Relaxed surfaces of ScHf5N3 (C2/m)

Miller indices refer to the conventional cell with roughly a = 10.0 Å, b = 7.5 Å, c = 8.2 Å, beta = 116.0°. A slab's termination, or an adsorbate's site, needn't be the most stable one. Unless it was free, the lattice is the bulk crystal's, which may come from another functional.

A (001) slab (20 Hf, 12 N and 4 Sc atoms), relaxed in RPBE with the first 18 atoms held:
36
Lattice="6.3105 0 0 -1.7443 6.0647 0 0 0 28.9263" pbc="T T F"
N 1.209 3.841 6.326
Hf 2.981 2.507 6.357
Hf -0.172 2.116 6.584
Hf 2.485 5.645 6.584
Hf -0.608 5.209 6.77
N 4.33 1.491 7.76
Sc 1.249 3.811 8.761
Hf 2.532 0.899 8.97
Hf 4.402 3.383 8.97
N -0.57 5.181 8.985
Hf 5.701 0.459 9.186
N 2.617 2.781 10.232
Hf -0.468 5.104 11.256
N 5.785 0.396 11.471
Hf 0.835 2.179 11.456
Hf 2.703 4.659 11.456
Sc 4 1.74 11.697
N 0.902 4.072 12.708
Hf 5.89 0.317 13.723
N 4.073 1.685 13.957
Hf -0.895 3.475 13.953
Hf 0.979 5.965 13.953
Hf 2.239 3.066 14.208
N -0.827 5.374 15.215
Sc 4.142 1.633 16.171
Hf 0.996 1.21 16.507
N 2.367 2.969 16.505
Hf 3.679 4.774 16.507
Hf 0.537 4.347 16.635
N 5.494 0.615 17.701
Hf 3.692 0.01 18.821
Hf 5.577 2.514 18.821
Hf 2.365 2.971 18.757
N 0.559 4.33 19.054
Sc -1.158 5.623 19.126
N 3.837 1.863 19.728

A (001) slab with H added as an adsorbate (1 H, 20 Hf, 12 N and 4 Sc atoms), relaxed in RPBE with the first 18 atoms held:
37
Lattice="6.3105 0 0 -1.7443 6.0647 0 0 0 28.9263" pbc="T T F"
N 3.849 1.853 6.707
Sc -1.143 5.612 7.309
N 0.577 4.317 7.379
Hf -0.708 2.498 7.597
Hf 1.97 6.055 7.597
Hf 2.385 2.956 7.693
N 5.515 0.599 8.721
Hf 0.55 4.337 9.79
Hf 0.996 1.194 9.95
N 2.357 2.977 9.966
Hf 3.694 4.778 9.95
Sc 4.141 1.633 10.192
N -0.815 5.365 11.203
Hf 2.249 3.058 12.213
N 4.071 1.686 12.46
Hf -0.896 3.471 12.46
Hf 0.983 5.966 12.46
Hf 5.892 0.315 12.708
N 0.902 4.073 13.718
Sc 4.001 1.739 14.73
N 5.789 0.392 14.953
Hf 0.84 2.184 14.956
Hf 2.7 4.653 14.956
Hf -0.47 5.106 15.173
N 2.62 2.779 16.172
Hf 5.705 0.458 17.238
N -0.572 5.182 17.44
Hf 2.54 0.9 17.451
Hf 4.403 3.376 17.452
Sc 1.249 3.811 17.637
N 4.332 1.489 18.629
Hf -0.601 5.204 19.635
Hf -0.207 2.13 19.861
Hf 2.463 5.673 19.859
N 1.209 3.841 20.047
Hf 2.976 2.508 20.067
H 4.505 1.359 21.098

A (001) slab with H added as an adsorbate (1 H, 20 Hf, 12 N and 4 Sc atoms), relaxed in RPBE with the first 18 atoms held:
37
Lattice="6.3105 0 0 -1.7443 6.0647 0 0 0 28.9263" pbc="T T F"
N 3.849 1.853 6.707
Sc -1.143 5.612 7.309
N 0.577 4.317 7.379
Hf -0.708 2.498 7.597
Hf 1.97 6.055 7.597
Hf 2.385 2.956 7.693
N 5.515 0.599 8.721
Hf 0.55 4.337 9.79
Hf 0.996 1.194 9.95
N 2.357 2.977 9.966
Hf 3.694 4.778 9.95
Sc 4.141 1.633 10.192
N -0.815 5.365 11.203
Hf 2.249 3.058 12.213
N 4.071 1.686 12.46
Hf -0.896 3.471 12.46
Hf 0.983 5.966 12.46
Hf 5.892 0.315 12.708
N 0.902 4.072 13.718
Sc 4.001 1.739 14.73
N 5.79 0.393 14.947
Hf 0.842 2.184 14.959
Hf 2.699 4.653 14.961
Hf -0.469 5.104 15.178
N 2.621 2.777 16.171
Hf 5.701 0.459 17.227
N -0.576 5.184 17.443
Hf 2.531 0.901 17.454
Hf 4.399 3.383 17.455
Sc 1.242 3.815 17.645
N 4.336 1.485 18.675
Hf -0.638 5.233 19.659
Hf -0.173 2.137 19.845
Hf 2.466 5.638 19.845
Hf 2.975 2.51 20.045
N 1.178 3.863 20.06
H 5.963 0.262 20.758

A (001) slab with OH added as an adsorbate (1 H, 20 Hf, 12 N, 1 O and 4 Sc atoms), relaxed in RPBE with the first 18 atoms held:
38
Lattice="6.3105 0 0 -1.7443 6.0647 0 0 0 28.9263" pbc="T T F"
N 3.849 1.853 6.707
Sc -1.143 5.612 7.309
N 0.577 4.317 7.379
Hf -0.708 2.498 7.597
Hf 1.97 6.055 7.597
Hf 2.385 2.956 7.693
N 5.515 0.599 8.721
Hf 0.55 4.337 9.79
Hf 0.996 1.194 9.95
N 2.357 2.977 9.966
Hf 3.694 4.778 9.95
Sc 4.141 1.633 10.192
N -0.815 5.365 11.203
Hf 2.249 3.058 12.213
N 4.071 1.686 12.46
Hf -0.896 3.471 12.46
Hf 0.983 5.966 12.46
Hf 5.892 0.315 12.708
N 0.899 4.074 13.717
Sc 3.996 1.74 14.732
N 5.789 0.393 14.954
Hf 0.837 2.188 14.953
Hf 2.698 4.655 14.95
Hf -0.471 5.109 15.175
N 2.617 2.782 16.174
Hf 5.689 0.464 17.244
N -0.58 5.191 17.421
Hf 2.527 0.918 17.472
Hf 4.393 3.382 17.464
Sc 1.242 3.827 17.618
N 4.324 1.5 18.655
Hf -0.618 5.213 19.609
Hf -0.165 2.134 19.844
Hf 2.469 5.65 19.855
N 1.203 3.855 20.009
Hf 2.944 2.555 20.095
O 4.478 1.397 21.253
H 4.613 1.304 22.208

A (001) slab (20 Hf, 12 N and 4 Sc atoms), relaxed in RPBE with the first 18 atoms held:
36
Lattice="6.3105 0 0 -1.7443 6.0647 0 0 0 28.9263" pbc="T T F"
N 3.849 1.853 6.707
Sc -1.143 5.612 7.309
N 0.577 4.317 7.379
Hf -0.708 2.498 7.597
Hf 1.97 6.055 7.597
Hf 2.385 2.956 7.693
N 5.515 0.599 8.721
Hf 0.55 4.337 9.79
Hf 0.996 1.194 9.95
N 2.357 2.977 9.966
Hf 3.694 4.778 9.95
Sc 4.141 1.633 10.192
N -0.815 5.365 11.203
Hf 2.249 3.058 12.213
N 4.071 1.686 12.46
Hf -0.896 3.471 12.46
Hf 0.983 5.966 12.46
Hf 5.892 0.315 12.708
N 0.902 4.072 13.72
Sc 4.002 1.738 14.729
N 5.792 0.391 14.95
Hf 0.842 2.183 14.959
Hf 2.702 4.652 14.959
Hf -0.47 5.105 15.176
N 2.62 2.779 16.171
Hf 5.701 0.458 17.232
N -0.571 5.182 17.436
Hf 2.534 0.901 17.451
Hf 4.402 3.38 17.45
Sc 1.252 3.81 17.657
N 4.331 1.491 18.659
Hf -0.607 5.208 19.649
Hf -0.174 2.116 19.835
Hf 2.485 5.648 19.835
Hf 2.981 2.509 20.061
N 1.209 3.842 20.092

A (13-1) slab (50 Hf, 30 N and 10 Sc atoms), relaxed in r2SCAN with the first 30 atoms held:
90
Lattice="9.7674 0 0 -0.0145 11.9308 0 0 0 26.1747" pbc="T T F"
N 1.638 1.19 11.545
N 4.884 1.18 11.548
N 8.13 1.17 11.551
Hf 1.586 10.995 12.249
Sc 4.89 10.981 12.254
Hf 8.136 10.992 12.25
Hf 0.02 5.466 12.467
Hf 3.227 5.457 12.469
Hf 6.507 5.459 12.46
N -0.012 9.524 12.736
N 3.246 9.527 12.735
N 6.504 9.53 12.734
Hf 0 1.665 13.011
Hf 3.28 1.666 13.001
Hf 6.487 1.658 13.004
Sc 1.602 8.073 13.217
Hf 4.907 8.059 13.222
Hf 8.123 8.063 13.22
N 1.623 5.944 13.923
N 4.869 5.934 13.926
N 8.144 5.953 13.919
Sc 1.644 3.814 14.628
Hf 4.89 3.824 14.625
Hf 8.107 3.828 14.623
Hf 3.246 10.223 14.834
Hf 6.526 10.23 14.841
Hf 9.733 10.221 14.844
N 0 2.36 15.11
N 3.258 2.363 15.109
N 6.51 2.357 15.111
Sc 1.64 1.634 7.662
Hf 4.868 1.627 7.708
N 3.285 0.197 7.849
N 6.488 0.265 7.835
Hf 8.14 1.644 7.766
Hf 6.508 7.842 7.818
Hf 3.247 7.899 7.807
Hf 9.755 7.87 7.805
N 9.759 0.257 7.884
Hf 3.267 4.47 8.236
Hf 9.736 4.459 8.223
Sc 8.121 10.58 8.201
Hf 6.511 4.424 8.257
Hf 1.647 10.586 8.318
Hf 4.85 10.561 8.304
N 1.614 8.429 9.117
N 4.877 8.428 9.117
N 8.131 8.419 9.08
Hf 1.619 6.314 9.926
Hf 4.868 6.32 9.951
Sc 8.141 6.313 9.953
Hf 0 0.619 10.117
Hf 3.284 0.624 10.116
Hf 6.483 0.614 10.119
N -0.005 4.78 10.355
N 3.242 4.777 10.366
N 6.512 4.773 10.375
Hf 3.244 8.953 10.589
Hf 6.525 8.968 10.564
Hf 9.735 8.958 10.571
Hf 1.616 3.295 10.728
Sc 4.867 3.297 10.715
Hf 8.159 3.288 10.72
Hf 0.025 6.511 15.338
Hf 3.22 6.501 15.339
Hf 6.508 6.498 15.336
Hf 1.647 0.836 15.452
Hf 4.886 0.838 15.471
Sc 8.127 0.853 15.467
N 1.613 10.698 16.306
N 4.876 10.688 16.308
N 8.132 10.716 16.345
Hf 4.85 8.542 17.084
Hf 1.643 8.586 17.099
Sc 8.137 8.58 17.172
Hf -0.002 2.736 17.324
Hf 3.269 2.726 17.349
Hf 6.495 2.714 17.358
N 0.021 7.017 17.626
N 6.498 6.998 17.568
N 3.232 7.052 17.604
Hf 3.247 11.249 17.61
Hf -0.013 11.303 17.599
Hf 6.5 11.273 17.608
Hf 8.142 5.648 17.732
Hf 1.637 5.632 17.767
Sc 4.86 5.586 17.815
N 1.624 3.628 18.134
N 8.132 3.653 18.113
N 4.887 3.58 18.189

A (221) slab (50 Hf, 30 N and 10 Sc atoms), relaxed in r2SCAN with the first 25 atoms held:
90
Lattice="6.2419 0 0 -1.2307 18.027 0 0 0 27.2982" pbc="T T F"
Hf 1.329 1.011 11.41
Hf 2.995 7.011 11.434
N -0.031 4.724 12.418
N 1.64 10.729 12.42
N 3.311 16.735 12.421
Hf 3.182 2.421 13.429
Hf 4.837 8.412 13.442
Hf 0.285 14.448 13.405
Hf 0.072 2.857 13.626
Sc 4.443 5.302 13.635
N 3.075 7.081 13.649
N 4.745 13.102 13.642
Hf 1.53 17.325 13.643
N 1.406 1.06 13.656
Sc 1.708 8.859 13.663
Hf -0.163 11.304 13.672
Hf 3.39 14.863 13.656
Hf 1.314 5.749 13.856
Hf 2.969 11.741 13.869
Hf 4.635 17.74 13.893
N 4.511 3.432 14.879
N -0.06 9.437 14.88
N 1.609 15.453 14.877
Hf 3.156 7.15 15.864
Hf 4.822 13.15 15.888
N 1.719 1.221 7.931
N 4.854 3.7 8.61
Hf 0.285 5.017 8.646
N 0.243 9.702 8.566
Hf 1.981 11.025 8.605
N 1.922 15.665 8.591
Hf 3.679 16.906 8.647
Sc -0.08 1.88 8.709
Sc 3.443 5.444 8.764
Hf 5.094 11.394 8.793
Hf 3.215 13.873 8.809
Hf 0.577 17.42 8.783
Hf 3.093 2.356 8.9
Hf 1.554 7.953 8.877
Hf 4.745 8.378 9.005
Hf 0.145 14.298 8.999
N -1.198 18.008 9.931
N 1.665 6.038 9.955
N 3.32 12.013 9.97
Hf 4.91 3.739 10.948
Hf 0.309 9.759 10.989
Hf 2.014 15.694 10.998
Hf 4.446 0.568 11.136
N 3.084 2.347 11.107
Hf 1.762 4.141 11.16
Hf -0.104 6.611 11.184
N 4.766 8.354 11.208
Hf 3.429 10.153 11.158
Sc 1.578 12.613 11.186
N 0.183 14.36 11.176
Sc 5.098 16.155 11.201
Hf 4.683 13.028 11.383
Hf 1.453 1.137 15.912
Sc 4.56 1.536 16.101
Hf 0.018 7.544 16.13
Hf 4.392 10.024 16.147
Sc -0.172 16.037 16.103
N 4.733 17.826 16.119
Hf 2.727 4.014 16.171
N 1.395 5.813 16.159
N 3.067 11.81 16.195
Hf 1.705 13.588 16.154
Hf 5.849 4.376 16.315
Hf 2.912 16.486 16.298
Hf 1.237 10.425 16.352
N 2.82 2.125 17.326
N 4.471 8.122 17.36
N -0.118 14.178 17.361
Hf 4.757 17.899 18.297
Hf 1.377 5.794 18.398
Hf 3.063 11.826 18.406
Hf 2.922 0.261 18.477
Hf 1.042 2.739 18.511
Hf 4.567 6.225 18.483
Hf 4.357 14.779 18.517
Sc 2.721 8.729 18.573
Sc -0.014 12.286 18.587
Hf 4.182 3.078 18.676
N 5.87 4.436 18.739
Hf -0.352 9.171 18.661
N 1.297 10.462 18.69
Hf 1.255 15.256 18.652
N 2.997 16.516 18.708
N 2.842 6.824 19.341
N 4.437 12.955 19.37

A (31-3) slab (50 Hf, 30 N and 10 Sc atoms), relaxed in r2SCAN with the first 30 atoms held:
90
Lattice="9.7674 0 0 -3.2606 11.8724 0 0 0 26.2323" pbc="T T F"
N 1.623 1.2 11.082
N 4.869 1.197 11.073
N 8.144 1.204 11.092
Sc 8.151 5.245 11.342
Hf 1.63 5.248 11.352
Hf 4.846 5.249 11.356
Hf -0.034 11.619 11.565
Hf 3.246 11.612 11.572
Hf 6.526 11.622 11.574
N -0.012 9.514 12.272
N 3.246 9.515 12.275
N 6.504 9.517 12.279
Hf -0.034 7.409 12.977
Hf 3.246 7.419 12.979
Hf 6.526 7.412 12.986
Sc 1.602 1.914 13.209
Hf 4.907 1.909 13.195
Hf 8.123 1.91 13.199
N 1.608 5.955 13.459
N 4.884 5.961 13.478
N 8.13 5.958 13.468
Hf -1.631 10.006 13.738
Hf 1.586 10.007 13.742
Sc 4.89 10.003 13.728
Hf -0.034 4.504 13.951
Hf 3.246 4.497 13.958
Hf 6.526 4.507 13.96
N -0.012 2.4 14.658
N 3.246 2.401 14.662
N 6.504 2.402 14.665
N 0.018 11.783 7.984
N 3.258 11.809 7.974
N 6.472 11.789 8.033
Hf -0.004 9.835 8.425
Hf 3.249 9.837 8.419
Hf 6.501 9.828 8.43
Sc 4.861 4.201 8.517
Hf 8.143 4.219 8.595
Hf 1.628 4.258 8.57
N -1.633 8.418 8.571
N 1.626 8.423 8.568
N 4.87 8.422 8.566
Sc 1.63 0.85 8.743
Hf 4.88 0.78 8.834
Hf 8.131 0.832 8.83
Hf -0.005 6.884 9.092
Hf 3.24 6.895 9.1
Hf 6.513 6.878 9.12
N -0.001 4.776 9.88
N 3.245 4.779 9.867
N 6.507 4.772 9.871
Hf 0.022 2.709 10.72
Hf 3.227 2.706 10.706
Hf 6.503 2.712 10.711
Hf 4.887 8.948 10.858
Hf -1.639 8.959 10.859
Sc 1.611 8.96 10.853
Hf -0.041 0.316 15.521
Hf 3.253 0.322 15.477
Hf 6.524 0.32 15.534
Sc -1.659 6.543 15.635
Hf 4.861 6.56 15.622
Hf 1.646 6.544 15.655
N -1.648 10.71 15.836
N 1.623 10.708 15.849
N 4.864 10.696 15.886
Hf 1.609 2.988 16.088
Sc 4.881 2.972 16.086
Hf 8.129 2.957 16.092
Hf -0.011 9.167 16.278
Hf 3.261 9.191 16.303
Hf 6.475 9.191 16.278
N -0.015 7.076 17.121
N 3.253 7.071 17.116
N 6.489 7.081 17.101
Hf -0.022 4.944 17.887
Hf 3.256 4.914 17.915
Hf 6.495 4.939 17.908
Hf -1.57 11.069 17.99
Hf 1.53 11.096 17.998
Sc 4.87 11.032 18.101
N 1.614 3.375 18.38
N 4.878 3.375 18.363
N 8.124 3.355 18.364
Hf -1.651 7.621 18.38
Hf 4.866 7.581 18.406
Hf 3.248 1.908 18.456
Hf 6.476 1.948 18.472
Hf 0.009 1.961 18.483
Sc 1.634 7.64 18.478

A (001) slab (20 Hf, 12 N and 4 Sc atoms), relaxed in r2SCAN with the first 12 atoms held:
36
Lattice="6.2419 0 0 -1.7311 5.9971 0 0 0 28.7835" pbc="T T F"
Hf -0.482 5.057 12.455
N 5.71 0.4 12.67
Hf 0.814 2.166 12.652
Hf 2.656 4.615 12.652
Sc 3.943 1.729 12.892
N 0.873 4.038 13.892
Hf 5.813 0.322 14.892
N 4.01 1.678 15.138
Hf -0.902 3.446 15.138
Hf 0.95 5.908 15.138
Hf 2.208 3.034 15.383
N -0.825 5.316 16.384
Hf 2.936 2.487 7.613
N 1.187 3.802 7.595
Hf -0.185 2.092 7.834
Hf 2.449 5.595 7.834
Hf -0.613 5.156 8.02
N 4.272 1.482 8.998
Sc 1.224 3.774 9.992
Hf 2.495 0.897 10.2
Hf 4.341 3.351 10.2
N -0.579 5.13 10.208
Hf 5.632 0.459 10.409
N 2.578 2.756 11.461
Sc 4.084 1.623 17.329
Hf 0.971 1.203 17.656
N 2.331 2.942 17.66
Hf 3.624 4.73 17.656
Hf 0.52 4.304 17.786
N 5.422 0.617 18.84
Hf 3.64 0.013 19.949
Hf 5.508 2.496 19.949
Hf 2.322 2.948 19.887
N 0.534 4.293 20.169
Sc -1.167 5.573 20.254
N 3.781 1.851 20.828

A (221) slab (50 Hf, 30 N and 10 Sc atoms), relaxed in r2SCAN with the first 36 atoms held:
90
Lattice="6.2419 0 0 -1.2307 18.027 0 0 0 26.3109" pbc="T T F"
N 3.403 2.574 11.434
N 5.071 8.59 11.431
N 0.5 14.595 11.432
Hf 0.376 0.287 12.418
Hf 2.042 6.286 12.442
Hf 3.697 12.278 12.455
Hf 5.174 6.723 12.639
Sc 3.304 9.168 12.648
Hf 3.481 0.702 12.668
Hf 1.621 3.164 12.655
N 0.266 4.925 12.669
N 1.936 10.946 12.662
Sc 0.568 12.725 12.676
Hf 4.94 15.17 12.685
N 3.605 16.968 12.654
Hf 4.726 3.579 12.906
Hf 0.174 9.615 12.869
Hf 1.83 15.607 12.881
N 1.7 1.292 13.89
N 3.371 7.298 13.891
N 5.043 13.303 13.893
Hf 0.326 4.981 14.914
Hf 2.016 11.016 14.877
Hf 3.682 17.016 14.901
Sc -0.067 1.871 15.107
N 4.807 3.649 15.121
Sc 3.439 5.427 15.135
Hf 1.568 7.872 15.144
N 0.234 9.67 15.113
Hf 5.121 11.431 15.127
Hf 3.262 13.894 15.114
N 1.906 15.655 15.128
Hf 0.572 17.453 15.098
Hf 3.045 2.317 15.328
Hf 4.7 8.309 15.341
Hf 0.124 14.309 15.365
N 2.029 1.508 7.589
Hf 3.76 2.825 7.649
Hf 5.368 8.839 7.648
N -0.897 13.555 7.58
Hf 0.858 14.865 7.615
Sc 5.003 5.738 7.75
N 3.671 7.525 7.667
Sc 2.282 9.264 7.76
Hf 3.969 15.266 7.811
Hf 2.076 17.748 7.808
Hf 0.685 3.239 7.869
Hf 0.401 11.791 7.879
Hf 0.242 0.173 8.028
Hf 1.958 6.169 7.994
Hf 3.595 12.24 8.011
N 5.107 3.849 8.97
N 0.513 9.873 8.954
N 2.185 15.88 8.975
Hf 2.083 1.541 10.006
Hf 3.757 7.596 9.98
Hf -0.826 13.618 9.997
N 0.27 0.192 10.202
Sc 5.186 1.996 10.21
Hf 3.306 4.438 10.192
N 1.946 6.225 10.179
Hf 0.605 8.005 10.177
Hf 4.99 10.467 10.185
N 3.62 12.213 10.212
Hf 2.292 14.015 10.168
Sc 0.434 16.473 10.181
Hf 0.177 4.898 10.406
Hf 1.854 10.854 10.429
Hf 3.541 16.898 10.393
N 1.651 5.988 16.365
N 3.341 12.018 16.358
N 4.989 18.022 16.351
Hf 4.86 3.687 17.38
Hf 0.271 9.686 17.396
Hf 1.937 15.706 17.377
Hf 4.439 0.591 17.518
Hf 3.452 10.142 17.491
Hf 1.339 1.058 17.637
Hf 1.779 4.148 17.559
Hf -0.108 6.621 17.551
Sc 1.592 12.621 17.57
Sc 5.099 16.159 17.596
N 3.062 2.335 17.72
Hf 3.018 7.034 17.687
N 4.726 8.328 17.738
Hf 4.754 13.057 17.66
N 0.167 14.343 17.68
N 1.717 10.72 18.34
N 0.022 4.758 18.398
N 3.303 16.8 18.382

A (310) slab (40 Hf, 24 N and 8 Sc atoms), relaxed in r2SCAN with the first 36 atoms held:
72
Lattice="8.2185 0 0 2.1803 12.1174 0 0 0 25.0179" pbc="T T F"
Sc 8.095 1.489 10.278
Hf 6.038 3.878 10.301
Hf 3.349 5.533 10.291
Hf 9.518 7.918 10.279
Hf 6.803 9.586 10.326
Hf 4.738 11.972 10.317
N 1.929 1.824 11.12
N 6.038 1.824 11.12
N 1.29 5.863 11.119
N 5.382 5.865 11.124
N 4.748 9.903 11.12
N 8.875 9.901 11.115
Hf 1.3 3.794 11.922
Hf 7.454 6.18 11.914
Hf 2.689 10.233 11.949
Hf 8.219 11.888 11.938
Sc 3.982 2.159 11.961
Hf 4.738 7.848 11.961
Hf 1.3 0.947 13.057
Hf 6.803 2.615 13.104
Hf 4.738 5.001 13.095
Sc 2.057 6.636 13.057
Hf 8.219 9.025 13.079
Hf 5.529 10.68 13.069
N 0.656 2.93 13.894
N 4.748 2.932 13.899
N 4.109 6.971 13.898
N 8.219 6.971 13.898
N 3.47 11.01 13.898
N 7.562 11.012 13.903
Hf 4.738 0.877 14.739
Hf 2.689 3.262 14.727
Hf 8.219 4.917 14.717
Sc 6.162 7.306 14.739
Hf 3.48 8.94 14.701
Hf 9.634 11.326 14.692
Sc 8.127 8.4 7.646
Hf 1.247 0.373 7.695
Hf 7.409 2.763 7.715
Hf 4.678 4.367 7.732
Hf 2.647 6.824 7.732
Hf 6.106 10.813 7.754
N 7.34 0.706 8.254
N 3.253 0.751 8.277
N 2.575 4.749 8.265
N 6.709 4.791 8.264
N 1.928 8.793 8.295
N 6.031 8.788 8.289
Hf 5.284 1.153 9.093
Hf 2.455 2.7 9.135
Hf 8.725 5.183 9.112
Hf 5.951 6.734 9.116
Sc 3.963 9.221 9.148
Hf 9.421 10.769 9.092
Hf 8.305 2.061 15.902
Hf 5.532 3.612 15.906
Hf 3.583 6.095 15.883
Hf 8.973 7.642 15.924
Hf 7.016 10.144 15.926
Sc 4.255 11.692 15.87
N 0.008 0.007 16.729
N 4.11 0.002 16.723
N 2.786 8.045 16.741
N 3.463 4.046 16.753
N 7.547 4.004 16.754
N 6.917 8.089 16.764
Hf 3.391 1.971 17.286
Hf 1.36 4.428 17.286
Hf 6.847 6.032 17.303
Hf 4.792 8.422 17.323
Hf 2.113 10.1 17.263
Sc 6.13 0.395 17.372

A (112) slab (40 Hf, 24 N and 8 Sc atoms), relaxed in r2SCAN with the first 36 atoms held:
72
Lattice="6.2419 0 0 -0.091 15.9675 0 0 0 25.0198" pbc="T T F"
Hf 0.326 3.754 10.323
Sc 3.439 4.251 10.313
Hf 0.311 9.085 10.304
Hf 3.443 9.564 10.276
Hf 0.285 14.405 10.278
Hf 3.39 14.889 10.308
N 1.7 0.009 11.119
N 4.807 2.668 11.122
N 1.671 5.327 11.125
N 4.777 7.983 11.134
N 1.64 10.652 11.122
N 4.745 13.32 11.11
Sc 6.174 1.085 11.931
Hf 3.045 1.582 11.921
Hf 6.132 6.415 11.935
Hf 2.969 12.218 11.94
Hf 2.995 6.898 11.965
Hf 6.079 11.74 11.967
Hf 4.887 3.753 13.054
Hf 1.75 4.237 13.085
Hf 4.837 9.069 13.099
Sc 1.708 9.567 13.089
Hf 4.822 14.401 13.08
Hf 1.712 14.879 13.053
N 0 0 13.898
N 3.105 2.668 13.886
N 6.211 5.325 13.895
N 3.075 7.984 13.898
N -0.06 10.643 13.901
N 3.046 13.299 13.91
Hf 4.439 1.088 14.744
Hf 1.329 1.566 14.716
Sc 4.443 6.4 14.707
Hf 1.314 6.898 14.697
Hf 4.401 11.731 14.712
Hf 1.264 12.214 14.742
Hf 2.139 3.728 7.734
Hf 5.265 4.254 7.716
Hf 2.101 9.046 7.73
Hf 5.203 9.544 7.715
Hf 1.984 14.387 7.74
Sc 5.111 14.94 7.651
N 3.369 10.664 8.246
N 3.374 0.029 8.286
N 0.275 2.631 8.277
N 3.402 5.333 8.283
N 0.242 7.945 8.265
N 0.201 13.339 8.302
Hf 1.546 1.03 9.126
Hf 4.642 1.654 9.138
Hf 1.503 6.331 9.126
Hf 4.633 6.965 9.124
Sc 1.512 11.678 9.099
Hf 4.626 12.288 9.093
Hf 3.249 3.686 15.896
Hf 0.137 4.321 15.893
Hf 3.24 8.998 15.882
Hf 0.094 9.621 15.894
Hf 3.165 14.331 15.927
Sc 0.037 14.942 15.921
N 4.48 5.318 16.737
N 1.365 8.021 16.743
N 4.508 10.623 16.733
N 1.348 13.28 16.718
N 1.398 2.707 16.755
N 4.422 15.955 16.774
Hf 2.679 1.108 17.304
Hf 5.781 1.605 17.29
Hf 2.617 6.398 17.304
Hf 5.743 6.923 17.286
Hf 5.806 12.232 17.28
Sc 2.68 11.679 17.369

A (40-1) slab (50 Hf, 30 N and 10 Sc atoms), relaxed in r2SCAN with the first 27 atoms held:
90
Lattice="7.5041 0 0 -3.7521 14.946 0 0 0 27.3369" pbc="T T F"
Sc 3.752 4.873 11.448
Hf 0 9.853 11.433
Hf 3.752 14.858 11.401
N 3.752 1.076 12.434
N 0 6.03 12.436
N 3.752 11.026 12.435
Sc 0 2.234 13.422
Hf 0 12.2 13.437
Hf 3.752 7.195 13.469
N 0 0 13.668
Hf 2.211 0 13.668
Hf 5.293 0 13.668
Hf 1.532 4.963 13.684
N 3.752 4.978 13.668
Hf 5.972 4.963 13.684
Hf -2.22 9.983 13.653
N 0 9.968 13.669
Hf 2.22 9.983 13.653
Hf 3.752 2.746 13.9
Hf 0 7.751 13.868
Sc 3.752 12.712 13.915
N 0 3.92 14.902
N 3.752 8.916 14.901
N 0 13.87 14.903
Hf 0 0.088 15.936
Hf 3.752 5.093 15.904
Sc 0 10.073 15.889
N 0 10.172 7.948
N 0 0.321 7.966
Sc 3.752 1.552 8.546
N 0 4.348 8.563
Hf 0 6.454 8.621
N 3.752 9.28 8.574
Hf 3.752 11.439 8.586
N 0 14.336 8.603
Hf -1.559 9.207 8.807
Hf 1.559 9.207 8.807
Sc 0 12.038 8.82
Hf -2.186 14.22 8.775
Hf 2.186 14.22 8.775
Hf 0 2.144 8.908
Hf 2.196 4.288 8.872
Hf 5.309 4.288 8.872
Hf 3.752 7.022 8.984
N 3.752 13.185 9.937
N 3.752 3.207 9.978
N 0 8.177 9.975
Hf 0 4.37 10.986
Sc 3.752 9.359 10.976
Hf 0 14.306 11.007
N 0 2.085 11.137
Hf 2.214 2.149 11.144
Hf 5.29 2.149 11.144
N 0 12.048 11.129
Hf -1.553 7.109 11.187
Hf 1.553 7.109 11.187
N 3.752 7.094 11.199
Hf -2.21 12.07 11.155
Hf 2.21 12.07 11.155
N 3.752 2.874 16.146
Hf 2.2 7.83 16.14
Hf 5.304 7.83 16.14
N 0 7.863 16.112
Hf 1.536 2.873 16.16
Hf 5.968 2.873 16.16
Hf -1.537 12.789 16.192
Hf 1.537 12.789 16.192
N 3.752 12.857 16.203
Hf 3.752 0.638 16.321
Sc 0 5.594 16.358
Hf 3.752 10.57 16.359
N 3.752 6.78 17.329
N 0 1.79 17.405
N 0 11.731 17.37
Hf 0 7.882 18.327
Sc 3.752 2.955 18.406
Hf 3.752 12.81 18.435
Hf 2.182 5.758 18.486
Hf 5.322 5.758 18.486
Hf -1.564 10.646 18.475
Hf 1.564 10.646 18.475
Hf 1.573 0.749 18.553
Hf 5.931 0.749 18.553
N 3.752 0.646 18.706
Hf 0 3.54 18.742
Hf 3.752 8.439 18.714
N 0 5.671 18.781
N 3.752 10.598 18.776
Sc 0 13.407 18.788
N 3.752 14.648 19.358

A (110) slab (20 Hf, 12 N and 4 Sc atoms), relaxed in r2SCAN with the first 12 atoms held:
36
Lattice="6.2419 0 0 -2.8708 7.7008 0 0 0 25.7234" pbc="T T F"
Hf -0.11 5.86 11.346
Hf 2.995 6.173 11.716
N -0.031 3.692 11.918
N -1.465 7.525 11.922
Hf 3.182 1.186 12.141
Hf 0.072 1.537 12.467
Sc 4.443 3.851 13.256
Hf 1.314 4.204 13.608
N 4.511 1.682 13.837
N 3.075 5.532 13.837
Hf -1.405 6.86 14.067
Sc 1.708 7.213 14.418
Sc -0.216 1.9 7.498
Hf 3.064 2.651 7.967
N -1.43 3.842 8.021
N 6.167 0.031 8.299
Hf 0.352 4.952 8.37
Sc 3.496 5.589 8.647
Hf 4.429 0.142 9.486
Hf 1.336 0.511 9.791
N 1.689 5.695 9.941
N 3.086 1.866 9.97
Hf 4.925 3.211 10.242
Hf 1.782 3.548 10.588
Hf 2.685 1.801 15.168
Hf -0.445 2.185 15.5
N 1.41 3.519 15.77
N -0.088 7.37 15.804
Hf 3.165 4.889 15.966
Hf 0.054 5.209 16.303
Hf -1.887 7.497 17.083
Hf 4.092 0.401 17.396
N -1.649 5.388 17.57
N -0.317 1.504 17.744
Hf 1.453 2.728 17.787
Hf 4.692 3.433 18.162
